Relaxed surfaces of KBa3Nb2Ti2O12 (P-4m2)

Miller indices refer to the conventional cell with roughly a = 5.7 Å, c = 8.1 Å. A slab's termination, or an adsorbate's site, needn't be the most stable one. Unless it was free, the lattice is the bulk crystal's, which may come from another functional.

A (102) slab (12 Ba, 4 K, 8 Nb, 48 O and 8 Ti atoms), relaxed in r2SCAN with the first 24 atoms held:
80
Lattice="5.6878 0 0 0 13.9371 0 0 0 28.9651" pbc="T T F"
O 1.428 2.35 12.834
O 4.259 2.35 12.834
O 1.435 9.301 12.822
O 4.252 9.301 12.822
Nb 2.844 1.148 13.62
O 0 4.653 13.65
Ba 2.844 4.657 13.655
Ti 2.844 8.147 13.664
O 0 11.629 13.66
Ba 2.844 11.625 13.655
O 1.428 0.007 14.493
O 4.259 0.007 14.493
O 1.435 6.969 14.472
O 4.252 6.969 14.472
Ba 0 2.336 15.298
O 2.844 2.34 15.304
Nb 0 5.845 15.333
K 0 9.304 15.298
O 2.844 9.301 15.293
Ti 0 12.782 15.29
O 1.435 4.659 16.108
O 4.252 4.659 16.108
O 1.428 11.645 16.12
O 4.259 11.645 16.12
O 0 1.824 7.431
O 0 8.98 7.599
K 0 4.447 8.265
Ba 0 11.363 8.529
O 2.844 4.451 8.861
O 2.844 11.436 8.872
Nb 0 0.996 8.99
Ti 0 7.963 8.987
O 1.477 13.847 9.366
O 4.211 13.848 9.366
O 1.462 6.94 9.461
O 4.226 6.94 9.461
Nb 2.844 5.641 10.219
Ti 2.844 12.568 10.229
O 0 2.342 10.31
O 0 9.27 10.317
Ba 2.844 2.273 10.437
Ba 2.844 9.213 10.408
O 1.424 4.642 11.225
O 4.263 4.642 11.225
O 1.418 11.585 11.162
O 4.269 11.585 11.162
O 2.844 0.041 12.012
O 2.844 7.011 12.03
Ti 0 3.525 12.066
Ba 0 6.935 12.083
Nb 0 10.501 12.1
K 0 13.902 12.095
Ba 2.844 0.056 16.875
Ti 2.844 3.485 16.861
Ba 2.844 7.034 16.852
Nb 2.844 10.425 16.856
O 0 0.002 16.974
O 0 6.945 16.959
O 1.454 2.336 17.779
O 4.234 2.336 17.779
O 1.447 9.314 17.809
O 4.242 9.313 17.809
K 0 4.719 18.523
Ba 0 11.679 18.519
O 2.844 4.653 18.644
O 2.844 11.647 18.635
Nb 0 1.349 18.69
Ti 0 8.337 18.72
O 1.412 0.075 19.542
O 4.276 0.074 19.542
O 1.402 7.077 19.616
O 4.286 7.077 19.616
Nb 2.844 5.952 19.987
Ti 2.844 12.924 19.979
O 0 2.476 20.143
O 0 9.477 20.078
Ba 2.844 2.501 20.38
Ba 2.844 9.533 20.414
O 2.844 11.917 21.374
O 2.843 4.938 21.468

A (102) slab (12 Ba, 4 K, 8 Nb, 48 O and 8 Ti atoms), relaxed in r2SCAN with the first 30 atoms held:
80
Lattice="5.6878 0 0 0 13.9371 0 0 0 28.1476" pbc="T T F"
O 1.435 4.649 12.004
O 4.252 4.649 12.004
O 1.428 11.635 12.017
O 4.259 11.635 12.017
O 0 0.001 12.832
Ba 2.844 0.005 12.838
Ti 2.844 3.495 12.846
O 0 6.977 12.843
Ba 2.844 6.973 12.838
Nb 2.844 10.433 12.803
O 1.435 2.317 13.655
O 4.252 2.317 13.655
O 1.428 9.292 13.675
O 4.259 9.292 13.675
Nb 0 1.193 14.516
O 2.844 4.649 14.476
K 0 4.652 14.481
Ti 0 8.13 14.472
Ba 0 11.621 14.481
O 2.844 11.624 14.486
O 1.435 0.007 15.29
O 4.252 0.007 15.29
O 1.428 6.993 15.303
O 4.259 6.993 15.303
O 0 2.334 16.129
Ba 2.844 2.331 16.124
Nb 2.844 5.79 16.089
O 0 9.296 16.118
Ba 2.844 9.299 16.124
Ti 2.844 12.79 16.132
K 0 13.845 7.534
Ba 0 6.872 7.791
O 2.844 6.798 8.072
O 2.844 13.747 8.055
Ti 0 3.24 8.252
Nb 0 10.236 8.32
O 1.488 9.179 8.497
O 4.2 9.179 8.497
O 1.469 2.28 8.609
O 4.219 2.28 8.609
Nb 2.844 0.972 9.436
O 0 4.669 9.375
O 0 11.736 9.408
Ti 2.844 7.916 9.45
Ba 2.844 4.574 9.593
Ba 2.844 11.573 9.621
O 1.403 6.923 10.34
O 4.285 6.923 10.34
O 1.417 -0.001 10.416
O 4.271 -0.001 10.416
O 2.844 9.337 11.14
O 2.844 2.383 11.167
Ba 0 2.3 11.326
Nb 0 5.872 11.336
Ti 0 12.832 11.306
K 0 9.269 11.364
O 1.449 11.699 16.795
O 4.238 11.699 16.795
O 1.457 4.737 16.867
O 4.231 4.737 16.867
O 2.844 0.036 17.653
O 2.844 7.068 17.652
K 0 0.085 17.972
Ba 0 6.994 17.994
Nb 0 10.574 17.979
Ti 0 3.523 18.054
O 1.502 2.544 18.6
O 4.186 2.544 18.6
O 1.484 9.529 18.568
O 4.204 9.529 18.568
Nb 2.844 1.07 19.292
O 0 4.718 19.297
Ti 2.844 8.049 19.314
O 0 11.747 19.327
Ba 2.844 4.829 19.741
Ba 2.844 11.795 19.797
O 1.553 7.181 20.092
O 4.135 7.181 20.092
O 1.539 0.208 20.18
O 4.149 0.208 20.18

A (001) slab (6 Ba, 2 K, 4 Nb, 24 O and 4 Ti atoms), relaxed in r2SCAN with the first 20 atoms held:
40
Lattice="5.6878 0 0 0 5.6878 0 0 0 29.9404" pbc="T T F"
Ba 0 0 11.932
O 2.844 0 11.925
O 0 2.844 11.939
Ba 2.844 2.844 11.932
O 1.428 1.435 13.935
O 4.259 1.435 13.935
O 1.428 4.252 13.935
O 4.259 4.252 13.935
Nb 2.844 0 13.988
Ti 0 2.844 13.956
K 0 0 15.958
O 2.844 0 15.964
O 0 2.844 15.952
Ba 2.844 2.844 15.958
Nb 0 2.844 17.928
Ti 2.844 0 17.961
O 1.435 1.428 17.981
O 4.252 1.428 17.981
O 1.435 4.259 17.981
O 4.252 4.259 17.981
K 0 0 7.908
O 0 2.844 7.916
Ba 2.844 2.844 7.926
O 2.844 0 7.965
Ti 2.844 0 9.767
Nb 0 2.844 9.808
O 1.441 1.443 9.89
O 4.246 1.443 9.89
O 1.441 4.245 9.89
O 4.246 4.245 9.89
Ba 0 0 20.016
O 2.844 0 20.039
O 0 2.844 20.046
Ba 2.844 2.844 20.041
Nb 2.844 0 21.937
Ti 0 2.844 21.906
O 1.423 1.42 22.026
O 4.265 1.42 22.026
O 1.423 4.268 22.026
O 4.265 4.268 22.026

A (210) slab (15 Ba, 5 K, 10 Nb, 60 O and 10 Ti atoms), relaxed in r2SCAN with the first 36 atoms held:
100
Lattice="8.0521 0 0 0 12.7184 0 0 0 28.5394" pbc="T T F"
Ba 0 1.272 12.361
Ba 4.026 1.272 12.361
Nb 1.97 7.631 12.361
O 4.033 7.631 12.361
Ti 6.05 7.631 12.361
O 8.046 7.631 12.361
O 2.023 3.168 12.987
O 6.029 3.165 12.997
O 2.023 9.539 13.012
O 6.029 9.53 13.008
K 0 5.087 13.632
Ba 4.026 5.087 13.632
O 0.006 11.447 13.632
Ti 2.003 11.447 13.632
O 4.019 11.447 13.632
Nb 6.082 11.447 13.632
O 2.023 0.636 14.253
O 6.029 0.645 14.257
O 2.023 7.007 14.278
O 6.029 7.01 14.268
Nb 1.97 2.544 14.904
O 4.033 2.544 14.904
Ti 6.05 2.544 14.904
O 8.046 2.544 14.904
Ba 0 8.903 14.904
Ba 4.026 8.903 14.904
O 2.023 10.799 15.531
O 6.029 10.796 15.541
O 6.029 4.442 15.552
O 2.023 4.452 15.555
K 0 0 16.176
Ba 4.026 0 16.176
O 0.006 6.359 16.176
Ti 2.003 6.359 16.176
O 4.019 6.359 16.176
Nb 6.082 6.359 16.176
O 5.307 8.212 7.567
O 2.671 7.893 7.832
O 2.057 0.883 8
O 0.021 8.708 8.333
K 0.058 2.61 8.523
Ba 3.921 2.609 8.606
Ti 1.811 9.05 8.707
Nb 6.276 9.154 8.671
O 5.91 10.979 8.987
O 2.22 10.853 9.081
O 6.003 4.467 9.21
O 2.074 4.406 9.259
Nb 1.924 0.041 9.589
Ba 3.999 6.394 9.552
O 8.029 0.002 9.734
Ba 0.077 6.205 9.739
O 4.121 0.137 9.782
Ti 6.005 12.709 9.96
O 6.076 1.88 10.305
O 5.989 8.313 10.336
O 1.998 8.326 10.408
O 2.031 1.893 10.495
Ti 2.012 3.812 11.026
Nb 6.072 3.877 11.041
O 0.007 3.831 11.063
O 4.04 3.786 11.078
K 0.058 10.261 11.211
Ba 3.946 10.266 11.15
O 2.023 5.769 11.643
O 6.041 5.766 11.652
O 2.041 12.063 11.75
O 6.033 12.087 11.677
O 6.025 1.969 16.842
O 2.01 1.924 16.872
O 2.021 8.244 16.862
O 6.02 8.247 16.87
Ba 7.977 3.721 17.319
Ba 4.07 3.746 17.391
Nb 1.985 10.09 17.5
O 0.003 10.172 17.488
O 4.015 10.215 17.458
Ti 6.033 10.159 17.494
O 6.039 5.658 18.138
O 6.05 12.103 18.056
O 2.087 5.68 18.213
O 1.989 12.129 18.32
Ti 1.969 1.289 18.583
O 3.991 1.155 18.758
O 0.052 1.293 18.838
K 7.994 7.72 18.822
Nb 6.01 1.236 18.913
Ba 4.093 7.621 19.005
O 5.975 9.688 19.315
O 2.074 9.613 19.355
O 2.167 3.053 19.534
O 5.869 3.163 19.451
Nb 1.801 4.885 19.903
Ti 6.229 4.975 19.858
Ba 4.089 11.397 19.936
Ba 7.946 11.352 19.903
O 8.034 5.216 20.207
O 6.049 0.354 20.532
O 5.344 6.099 20.743
O 2.727 5.844 21.028
